Relaxed structures: Fm-3m KF(100) on Pmc21 AlGaN2(010) [wurtzite (10-10)]

6 cells of KF(100) on 5 of AlGaN2(010), with [001] along [001]; the film is strained by −0.8% and −3.6% in the plane and +1.0% along its normal. The learned potential PET-MAD placed the film on the substrate, for up to three pairs of terminations. DFT then relaxed up to 6 Å on each side of the interface, with the rest of the substrate held and the rest of the film rigid, and the same atoms of each slab alone.

The interface (40 Al, 42 F, 40 Ga, 42 K and 80 N atoms), relaxed in r2SCAN+rVV10:
244
Lattice="0 5.0877 0 -15.7073 0 0 0 0 51.84" pbc="T T F"
N -12.566 1.965 6.507
N -9.424 1.965 6.507
N -6.283 1.965 6.507
N -3.141 1.965 6.507
N 0 1.965 6.507
Ga -12.566 0.17 6.72
Ga -9.425 0.17 6.72
Ga -6.283 0.17 6.72
Ga -3.142 0.17 6.72
Ga 0 0.17 6.72
Al -14.135 2.531 7.269
Al -10.994 2.531 7.269
Al -7.853 2.531 7.269
Al -4.711 2.531 7.269
Al -1.57 2.531 7.269
N -14.136 4.422 7.376
N -10.995 4.422 7.376
N -7.853 4.422 7.376
N -4.712 4.422 7.376
N -1.57 4.422 7.376
N -14.137 1.895 9.111
N -10.995 1.895 9.111
N -7.854 1.895 9.111
N -4.713 1.895 9.111
N -1.571 1.895 9.111
Al -14.136 0.012 9.195
Al -10.995 0.012 9.195
Al -7.854 0.012 9.195
Al -4.712 0.012 9.195
Al -1.571 0.012 9.195
Ga -12.566 2.53 10.039
Ga -9.425 2.53 10.039
Ga -6.283 2.53 10.039
Ga -3.142 2.53 10.039
Ga -0.001 2.53 10.039
N -12.566 4.499 10.02
N -9.425 4.499 10.02
N -6.283 4.499 10.02
N -3.142 4.499 10.02
N 0 4.499 10.02
Ga -12.566 0.002 11.878
Ga -9.424 0.002 11.878
Ga -6.283 0.002 11.878
Ga -3.142 0.002 11.878
Ga 0 0.002 11.878
N -12.566 1.963 11.907
N -9.424 1.963 11.907
N -6.283 1.963 11.907
N -3.142 1.963 11.907
N 0 1.963 11.907
Al -14.137 2.544 12.779
Al -10.995 2.544 12.779
Al -7.854 2.544 12.779
Al -4.712 2.544 12.779
Al -1.571 2.544 12.779
N -14.137 4.433 12.817
N -10.995 4.433 12.817
N -7.854 4.433 12.817
N -4.712 4.433 12.817
N -1.571 4.433 12.817
N -14.137 1.889 14.544
N -10.995 1.889 14.544
N -7.854 1.889 14.544
N -4.712 1.889 14.544
N -1.571 1.889 14.544
Al -14.137 0 14.582
Al -10.995 0 14.582
Al -7.854 0 14.582
Al -4.712 0 14.582
Al -1.571 0 14.582
Ga -12.566 2.546 15.483
Ga -9.424 2.546 15.483
Ga -6.283 2.546 15.483
Ga -3.142 2.546 15.483
Ga 0 2.546 15.483
N -12.566 4.507 15.454
N -9.424 4.507 15.454
N -6.283 4.507 15.454
N -3.142 4.507 15.454
N 0 4.507 15.454
Ga -12.566 0.002 17.313
Ga -9.424 0.002 17.313
Ga -6.283 0.002 17.313
Ga -3.142 0.002 17.313
Ga 0 0.002 17.313
N -12.566 1.963 17.342
N -9.424 1.963 17.342
N -6.283 1.963 17.342
N -3.142 1.963 17.342
N 0 1.963 17.342
Al -14.137 2.544 18.215
Al -10.995 2.544 18.215
Al -7.854 2.544 18.215
Al -4.712 2.544 18.215
Al -1.571 2.544 18.215
N -14.137 4.433 18.252
N -10.995 4.433 18.252
N -7.854 4.433 18.252
N -4.712 4.433 18.252
N -1.571 4.433 18.252
Al -14.137 0 20.017
Al -10.995 0 20.017
Al -7.854 0 20.017
Al -4.712 0 20.017
Al -1.571 0 20.017
N -14.137 1.889 19.98
N -10.995 1.889 19.98
N -7.854 1.889 19.98
N -4.712 1.889 19.98
N -1.571 1.889 19.98
Ga -12.566 2.546 20.918
Ga -9.424 2.546 20.918
Ga -6.283 2.546 20.918
Ga -3.142 2.546 20.918
Ga 0 2.546 20.918
N -12.566 4.507 20.889
N -9.424 4.507 20.889
N -6.283 4.507 20.889
N -3.142 4.507 20.889
N 0 4.507 20.889
N 0 1.949 22.772
N -12.573 1.959 22.777
N -9.4 1.954 22.779
N -6.307 1.954 22.779
N -3.134 1.959 22.776
Ga -12.568 5.08 22.751
Ga -9.409 5.077 22.758
Ga -6.298 5.077 22.758
Ga -3.139 5.08 22.751
Ga 0 5.073 22.76
Al -10.973 2.548 23.582
Al -4.734 2.548 23.581
Al -14.153 2.55 23.616
Al -1.554 2.55 23.615
Al -7.854 2.553 23.69
N -14.135 4.436 23.692
N -10.997 4.43 23.657
N -7.853 4.443 23.707
N -4.71 4.429 23.657
N -1.572 4.436 23.692
N -14.153 1.88 25.439
N -10.988 1.868 25.363
N -4.719 1.868 25.362
N -1.553 1.88 25.438
N -7.853 1.887 25.533
Al -14.144 5.069 25.525
Al -10.975 5.069 25.468
Al -4.732 5.069 25.468
Al -1.562 5.069 25.524
Al -7.853 5.062 25.558
Ga -12.545 2.713 25.956
Ga -3.161 2.713 25.956
Ga -9.477 2.649 26.261
Ga -6.229 2.649 26.261
Ga 0 2.658 26.277
N -12.547 4.5 26.309
N -9.442 4.5 26.297
N -6.265 4.5 26.298
N -3.159 4.5 26.309
N 0 4.51 26.312
F -10.108 2.219 28.142
F -5.595 2.22 28.143
F -0.005 2.222 28.229
K -10.461 4.787 28.784
K -5.25 4.788 28.786
K -0.007 4.81 28.988
K -13.096 2.259 29.123
K -2.628 2.263 29.123
K -7.852 2.195 29.3
F -7.854 4.742 29.587
F -13.113 4.812 29.572
F -2.608 4.817 29.573
F -13.09 2.245 31.899
F -2.609 2.248 31.899
K -15.703 2.24 32.002
K -10.463 2.236 32
F -7.849 2.222 32.004
K -5.235 2.236 32.003
F -15.704 4.783 31.987
K -13.076 4.788 32.024
F -10.471 4.78 32.011
K -7.85 4.766 32.036
F -5.23 4.78 32.012
K -2.625 4.79 32.025
F -15.702 2.237 34.657
K -13.084 2.237 34.657
F -10.466 2.237 34.657
K -7.848 2.237 34.657
F -5.23 2.237 34.657
K -2.612 2.237 34.657
K -15.702 4.781 34.657
F -13.084 4.781 34.657
K -10.466 4.781 34.657
F -7.848 4.781 34.657
K -5.23 4.781 34.657
F -2.612 4.781 34.657
K -15.702 2.237 37.322
F -13.084 2.237 37.322
K -10.466 2.237 37.322
F -7.848 2.237 37.322
K -5.23 2.237 37.322
F -2.612 2.237 37.322
F -15.702 4.781 37.322
K -13.084 4.781 37.322
F -10.466 4.781 37.322
K -7.848 4.781 37.322
F -5.23 4.781 37.322
K -2.612 4.781 37.322
F -15.702 2.237 39.986
K -13.084 2.237 39.986
F -10.466 2.237 39.986
K -7.848 2.237 39.986
F -5.23 2.237 39.986
K -2.612 2.237 39.986
K -15.702 4.781 39.986
F -13.084 4.781 39.986
K -10.466 4.781 39.986
F -7.848 4.781 39.986
K -5.23 4.781 39.986
F -2.612 4.781 39.986
K -15.693 2.244 42.653
F -13.081 2.244 42.661
K -10.457 2.244 42.653
F -7.845 2.244 42.661
K -5.221 2.244 42.653
F -2.609 2.244 42.661
F -15.699 4.788 42.661
K -13.075 4.788 42.653
F -10.463 4.788 42.661
K -7.839 4.788 42.653
F -5.227 4.788 42.661
K -2.603 4.788 42.653
F -15.704 2.237 45.299
K -13.085 2.237 45.322
F -10.468 2.237 45.299
K -7.849 2.237 45.322
F -5.232 2.237 45.299
K -2.613 2.237 45.322
K -15.703 4.781 45.322
F -13.086 4.78 45.299
K -10.467 4.781 45.322
F -7.85 4.78 45.299
K -5.231 4.781 45.322
F -2.614 4.78 45.299

The strained slab of Fm-3m KF(100) alone (42 F and 42 K atoms), relaxed in r2SCAN+rVV10:
84
Lattice="0 5.0877 0 -15.7073 0 0 0 0 30.24" pbc="T T F"
F -15.691 2.227 7.141
K -13.07 2.221 7.121
F -10.455 2.223 7.139
K -7.836 2.228 7.135
F -5.218 2.23 7.146
K -2.599 2.231 7.118
K -15.687 4.771 7.122
F -13.074 4.764 7.147
K -10.452 4.767 7.113
F -7.837 4.774 7.145
K -5.217 4.774 7.12
F -2.601 4.776 7.144
K -15.685 2.232 9.796
F -13.07 2.226 9.79
K -10.451 2.227 9.796
F -7.833 2.228 9.791
K -5.213 2.229 9.801
F -2.598 2.231 9.786
F -15.686 4.775 9.791
K -13.067 4.77 9.801
F -10.45 4.771 9.784
K -7.828 4.775 9.799
F -5.215 4.773 9.789
K -2.593 4.774 9.796
F -15.682 2.229 12.462
K -13.064 2.229 12.462
F -10.446 2.229 12.462
K -7.828 2.229 12.462
F -5.211 2.229 12.462
K -2.593 2.229 12.462
K -15.682 4.773 12.462
F -13.064 4.773 12.462
K -10.446 4.773 12.462
F -7.828 4.773 12.462
K -5.211 4.773 12.462
F -2.593 4.773 12.462
K -15.682 2.229 15.127
F -13.064 2.229 15.127
K -10.446 2.229 15.127
F -7.828 2.229 15.127
K -5.211 2.229 15.127
F -2.593 2.229 15.127
F -15.682 4.773 15.127
K -13.064 4.773 15.127
F -10.446 4.773 15.127
K -7.828 4.773 15.127
F -5.211 4.773 15.127
K -2.593 4.773 15.127
F -15.682 2.229 17.792
K -13.064 2.229 17.792
F -10.446 2.229 17.792
K -7.828 2.229 17.792
F -5.211 2.229 17.792
K -2.593 2.229 17.792
K -15.682 4.773 17.792
F -13.064 4.773 17.792
K -10.446 4.773 17.792
F -7.828 4.773 17.792
K -5.211 4.773 17.792
F -2.593 4.773 17.792
K -15.673 2.236 20.458
F -13.061 2.237 20.467
K -10.437 2.236 20.458
F -7.825 2.237 20.467
K -5.202 2.236 20.458
F -2.59 2.237 20.467
F -15.679 4.78 20.467
K -13.055 4.78 20.458
F -10.443 4.78 20.467
K -7.819 4.78 20.458
F -5.207 4.78 20.467
K -2.584 4.78 20.458
F -15.684 2.229 23.104
K -13.065 2.229 23.127
F -10.448 2.229 23.104
K -7.829 2.229 23.127
F -5.212 2.229 23.104
K -2.593 2.229 23.127
K -15.683 4.773 23.127
F -13.066 4.773 23.104
K -10.447 4.773 23.127
F -7.83 4.773 23.104
K -5.211 4.773 23.127
F -2.594 4.773 23.104
